Relaxed structures: I41/amd Sn(100) on Pm-3m CoGa(110)

3 cells of Sn(100) on 5 of CoGa(110), with [01-1] along [1-1-2]; the film is strained by +4.6% and −2.5% in the plane and −0.9% along its normal. The learned potential PET-MAD placed the film on the substrate, for up to three pairs of terminations. DFT then relaxed up to 6 Å on each side of the interface, with the rest of the substrate held and the rest of the film rigid, and the same atoms of each slab alone.

The interface (Co30Ga30Sn24), relaxed in r2SCAN+rVV10:
84
Lattice="-5.6716 4.0104 0 -2.8358 -8.0208 0 0 0 34.56" pbc="T T F"
Ga -7.092 -4.01 6.65
Ga -4.256 -4.01 6.65
Ga -1.42 -4.01 6.65
Ga -4.256 0.001 6.65
Ga -1.42 0.001 6.65
Co -2.837 -6.016 6.936
Co -5.672 -2.005 6.936
Co -2.837 -2.005 6.936
Co -5.672 2.005 6.936
Co -2.837 2.005 6.936
Ga -4.254 -6.017 8.825
Ga -7.09 -2.007 8.825
Ga -4.254 -2.007 8.825
Ga -1.419 -2.007 8.825
Ga -4.254 2.003 8.825
Co -5.673 -4.013 8.86
Co -2.837 -4.013 8.86
Co -5.673 -0.003 8.86
Co -2.837 -0.003 8.86
Co -0.001 -0.003 8.86
Co -2.835 -6.016 10.839
Ga -7.09 -4.01 10.817
Ga -4.254 -4.01 10.817
Ga -1.418 -4.01 10.817
Co -5.671 -2.006 10.839
Co -2.835 -2.006 10.839
Ga -4.254 0 10.817
Ga -1.418 0 10.817
Co -5.671 2.005 10.839
Co -2.835 2.005 10.839
Ga -4.262 -6.02 12.82
Co -5.676 -4.015 12.834
Co -2.836 -4.013 12.831
Ga -7.089 -2.009 12.819
Ga -4.249 -2.01 12.825
Ga -1.417 -2.009 12.832
Co -5.671 -0.005 12.832
Co -2.837 -0.005 12.838
Co -0.003 -0.003 12.836
Ga -4.26 2.001 12.826
Co -2.844 -6.014 14.781
Ga -4.269 -4.017 14.85
Ga -1.42 -4.006 14.849
Co -5.673 -2.016 14.792
Co -2.834 -2.019 14.82
Co -5.667 1.998 14.821
Co -2.852 1.994 14.806
Ga -7.1 -4.023 14.863
Ga -4.244 -0.009 14.854
Ga -1.415 -0.02 14.861
Ga -4.264 -6.045 16.761
Ga -4.263 -2.058 16.842
Ga -7.106 -1.986 16.775
Co -5.647 -0.01 16.805
Co -5.705 -4.015 16.872
Co -2.856 -4.011 16.86
Ga -1.407 -2.021 16.907
Co -2.833 -0.038 16.87
Ga -4.255 1.995 16.944
Co -5.678 3.976 16.875
Sn -4.372 -4.58 19.108
Sn -1.463 -4.036 19.091
Sn -4.209 -0.439 19.11
Sn -6.941 -3.197 19.231
Sn -1.41 0.393 19.151
Sn -5.08 2.142 20.204
Sn -3.532 -4.152 21.919
Sn -4.61 -1.312 22.016
Sn -1.837 -0.026 22.24
Sn -7.466 -2.7 22.334
Sn -6.14 -5.471 22.617
Sn -6.493 1.071 22.55
Sn -4.88 -4.754 25.266
Sn -2.044 -3.418 25.266
Sn -6.533 -2.201 25.267
Sn -3.698 -0.864 25.267
Sn -0.862 0.473 25.267
Sn -4.88 1.93 25.266
Sn -6.413 -5.484 27.998
Sn -3.577 -4.147 27.998
Sn -7.81 -2.806 28.006
Sn -4.974 -1.469 28.006
Sn -2.138 -0.132 28.006
Sn -6.413 1.2 27.998

The strained slab of I41/amd Sn(100) alone (Sn24), relaxed in r2SCAN+rVV10:
24
Lattice="-5.6716 4.0104 0 -2.8358 -8.0208 0 0 0 21.6" pbc="T T F"
Sn -3.502 -7.533 6.586
Sn -4.921 -4.863 6.584
Sn -2.085 -3.526 6.584
Sn -6.338 -2.186 6.586
Sn -3.502 -0.849 6.586
Sn -4.921 1.821 6.584
Sn -3.554 -4.217 9.308
Sn -7.716 -2.835 9.312
Sn -4.88 -1.499 9.312
Sn -2.044 -0.162 9.312
Sn -6.39 1.13 9.308
Sn -3.554 2.467 9.308
Sn -4.821 -4.806 12.276
Sn -1.985 -3.469 12.276
Sn -6.474 -2.252 12.278
Sn -3.639 -0.915 12.278
Sn -0.803 0.422 12.278
Sn -4.821 1.878 12.276
Sn -3.518 -4.198 15.009
Sn -7.751 -2.857 15.016
Sn -4.915 -1.52 15.016
Sn -2.079 -0.183 15.016
Sn -6.354 1.149 15.009
Sn -3.518 2.486 15.009
